Relaxed surfaces of Zn3Te2Se (Cc)

Miller indices refer to the conventional cell with roughly a = 7.4 Å, b = 12.8 Å, c = 7.4 Å, beta = 109.4°. A slab's termination, or an adsorbate's site, needn't be the most stable one. Unless it was free, the lattice is the bulk crystal's, which may come from another functional.

A (010) slab (4 Se, 8 Te and 12 Zn atoms), relaxed in r2SCAN+rVV10 with the first 8 atoms held:
24
Lattice="7.2648 0 0 -2.4176 6.8547 0 0 0 24.8979" pbc="T T F"
Zn 3.752 0.03 11.212
Te -1.15 6.069 11.305
Te 3.692 2.641 11.38
Zn -1.089 3.457 11.473
Zn 0.074 0.184 13.439
Te 2.486 6.065 13.425
Se 0.067 2.641 13.483
Zn 2.418 3.427 13.545
Te 3.589 2.692 6.911
Se -1.195 6.122 7.087
Zn 3.32 0.248 7.739
Zn 5.774 3.826 7.662
Zn -2.39 6.836 9.083
Zn 2.548 3.567 9.155
Se 2.512 6.05 9.207
Te 0.09 2.616 9.285
Se 3.725 2.617 15.487
Zn -1.156 3.39 15.523
Te -1.109 6.038 15.501
Zn 3.757 0.139 15.638
Zn 2.229 3.694 17.032
Zn 6.994 0.284 17.172
Te -0.031 2.737 17.806
Te 2.367 6.112 17.892

A (010) slab (4 Se, 8 Te and 12 Zn atoms), relaxed in r2SCAN+rVV10:
24
Lattice="7.2648 0 0 -2.4176 6.8547 0 0 0 24.9584" pbc="T T F"
Te 0.011 2.685 6.997
Se 2.478 6.063 7.071
Zn 6.969 0.219 7.687
Zn 2.235 3.777 7.732
Zn 1.413 6.825 9.112
Zn -0.977 3.384 9.324
Te -1.063 6.013 9.345
Te 3.78 2.576 9.41
Se 0.135 2.599 11.415
Te 2.546 6.019 11.379
Zn 0.14 0.137 11.475
Zn 2.494 3.378 11.589
Zn -1.139 3.378 13.369
Zn 3.772 0.137 13.483
Se 3.767 2.599 13.543
Te -1.086 6.019 13.58
Te 0.148 2.576 15.548
Zn 2.655 3.384 15.634
Te 2.57 6.013 15.614
Zn -2.219 6.825 15.846
Zn 5.867 3.777 17.227
Zn 3.336 0.219 17.272
Se -1.155 6.063 17.887
Te 3.644 2.685 17.962

A (101) slab (10 Se, 20 Te and 30 Zn atoms), relaxed in r2SCAN+rVV10 with the first 12 atoms held:
60
Lattice="11.8633 0 0 0 12.5894 0 0 0 22.8512" pbc="T T F"
Zn 11.856 7.24 11.328
Zn 5.925 11.644 11.328
Se 7.425 1.007 11.426
Te 1.492 1.065 11.421
Zn 6.01 3.017 11.425
Zn 0.078 3.278 11.425
Te 7.423 5.229 11.421
Se 1.493 5.287 11.426
Te 1.487 9.405 11.422
Te 7.418 9.479 11.422
Zn 5.884 7.346 11.524
Zn 11.815 11.539 11.524
Te 7.521 1.059 7.021
Te 1.59 5.236 7.021
Te 7.532 9.412 6.978
Te 1.6 9.472 6.978
Se 1.648 1.014 7.143
Se 7.58 5.28 7.143
Zn 0.497 3.018 7.717
Zn 6.429 3.276 7.717
Zn 6.387 7.247 7.736
Zn 0.455 11.637 7.736
Zn 0.338 7.361 7.776
Zn 6.269 11.523 7.776
Zn 2.967 0.952 9.189
Zn 8.899 5.343 9.189
Zn 8.905 9.324 9.216
Zn 2.974 9.56 9.216
Zn 8.764 1.053 9.333
Te 4.43 3.132 9.325
Te 10.362 3.162 9.325
Zn 2.832 5.242 9.333
Se 10.373 7.323 9.339
Se 4.442 11.561 9.339
Te 4.406 7.355 9.364
Te 10.337 11.529 9.364
Zn 8.853 0.962 13.499
Te 10.356 3.138 13.517
Te 4.425 3.157 13.517
Zn 2.921 5.332 13.499
Se 4.407 7.324 13.5
Te 10.368 7.351 13.492
Te 4.436 11.533 13.492
Se 10.339 11.56 13.5
Zn 2.973 9.343 13.631
Zn 8.905 9.541 13.631
Zn 2.866 1.041 13.685
Zn 8.797 5.254 13.685
Zn 6.277 7.267 15.018
Zn 0.345 11.617 15.018
Zn 0.485 3.061 15.134
Zn 6.416 3.233 15.134
Zn 0.443 7.345 15.17
Zn 6.374 11.539 15.17
Se 1.518 0.996 15.701
Se 7.449 5.299 15.701
Te 7.638 1.079 15.832
Te 1.706 5.215 15.832
Te 7.533 9.362 15.866
Te 1.601 9.522 15.866

A (13-3) slab (10 Se, 20 Te and 30 Zn atoms), relaxed in r2SCAN+rVV10 with the first 12 atoms held:
60
Lattice="12.5895 0 0 -4.2022 11.8711 0 0 0 22.8752" pbc="T T F"
Zn 0.474 6.607 11.325
Zn 0.452 0.584 11.42
Zn 9.05 0.607 11.446
Zn 4.777 0.818 11.428
Te 2.669 5.142 11.442
Te 6.843 5.103 11.413
Zn 9.045 6.54 11.445
Se 6.835 11.033 11.417
Te 2.649 11.055 11.426
Se -1.513 5.156 11.459
Te -1.516 11.092 11.45
Zn 4.776 6.704 11.55
Te -1.54 5.046 7.026
Te 2.684 5.007 6.997
Te -1.516 10.968 6.999
Te 2.634 10.963 6.992
Se 6.834 4.956 7.156
Se 6.865 10.918 7.201
Zn 0.485 0.205 7.734
Zn 9.047 0.184 7.736
Zn 8.83 6.125 7.731
Zn 4.763 0.384 7.808
Zn 4.858 6.138 7.756
Zn 0.583 6.292 7.779
Zn 2.761 3.645 9.244
Zn 6.774 3.631 9.198
Zn -1.434 9.59 9.234
Zn 2.546 9.571 9.216
Te 8.977 2.191 9.342
Zn 11.056 3.818 9.348
Te 8.968 8.121 9.343
Zn 6.863 9.712 9.313
Te 0.55 2.197 9.352
Se 4.769 2.2 9.379
Se 0.548 8.103 9.357
Te 4.753 8.146 9.358
Te 0.556 2.172 13.527
Se 4.75 2.199 13.472
Te 8.971 2.195 13.533
Te 0.559 8.09 13.508
Te 8.963 8.132 13.532
Se 4.766 8.175 13.513
Zn 6.784 9.633 13.509
Zn 2.741 3.64 13.632
Zn 6.761 3.635 13.627
Zn 11.07 3.796 13.567
Zn 2.722 9.583 13.644
Zn -1.509 9.692 13.699
Zn 4.694 0.335 14.997
Zn 0.494 6.102 15.13
Zn 9.02 6.129 15.139
Zn 4.769 6.335 15.066
Zn 0.628 0.189 15.153
Zn 8.978 0.254 15.208
Se -1.542 4.999 15.677
Se -1.485 11.056 15.705
Te 2.7 5.014 15.871
Te 6.828 5.008 15.866
Te 6.881 10.821 15.859
Te 2.584 10.967 15.871

A (33-1) slab (10 Se, 20 Te and 30 Zn atoms), relaxed in r2SCAN+rVV10 with the first 12 atoms held:
60
Lattice="7.2685 0 0 -0.0097 20.5536 0 0 0 22.8578" pbc="T T F"
Zn 2.189 6.726 11.327
Zn 4.614 10.152 11.328
Zn 4.454 0.011 11.403
Se 4.528 2.49 11.396
Zn 6.845 3.308 11.401
Te 6.954 5.922 11.396
Te 2.123 9.347 11.411
Te 4.572 12.772 11.427
Te 7.014 16.199 11.433
Se 2.169 19.618 11.438
Zn 7.066 13.585 11.531
Zn 2.202 17.139 11.506
Te 4.396 2.644 7
Te 6.92 6.067 7.007
Te 2.161 9.397 7.006
Te 1.942 19.654 6.969
Se 6.831 16.205 7.106
Se 4.536 12.805 7.154
Zn 4.19 0.166 7.644
Zn 6.661 3.61 7.689
Zn 1.651 17.203 7.683
Zn 1.921 6.968 7.811
Zn 4.335 10.518 7.826
Zn 6.558 13.925 7.757
Zn 5.725 6.845 9.217
Zn 0.881 10.098 9.189
Zn 3.425 13.557 9.177
Zn 5.83 16.997 9.174
Zn 3.449 3.421 9.333
Se 5.794 9.329 9.327
Te 0.936 12.723 9.321
Te 3.342 16.178 9.322
Te 5.779 19.624 9.329
Zn 1.04 20.386 9.331
Te 0.982 2.474 9.354
Se 3.422 5.915 9.361
Te 0.959 2.458 13.482
Zn 3.463 3.281 13.514
Te 3.403 5.911 13.505
Te 5.8 9.365 13.537
Se 0.967 12.751 13.526
Se 3.352 16.157 13.463
Te 5.764 19.594 13.472
Zn 1.018 20.373 13.53
Zn 0.997 10.273 13.649
Zn 3.281 13.664 13.591
Zn 5.695 16.957 13.617
Zn 5.888 6.751 13.676
Zn 6.659 13.753 15.041
Zn 1.869 17.2 15.034
Zn 6.731 3.727 15.143
Zn 1.732 7.099 15.067
Zn 4.058 10.413 15.115
Zn 4.281 0.211 15.189
Se 6.97 6.03 15.726
Se 1.986 9.399 15.692
Te 4.379 12.858 15.838
Te 6.906 16.187 15.817
Te 2.055 19.636 15.827
Te 4.495 2.67 15.86
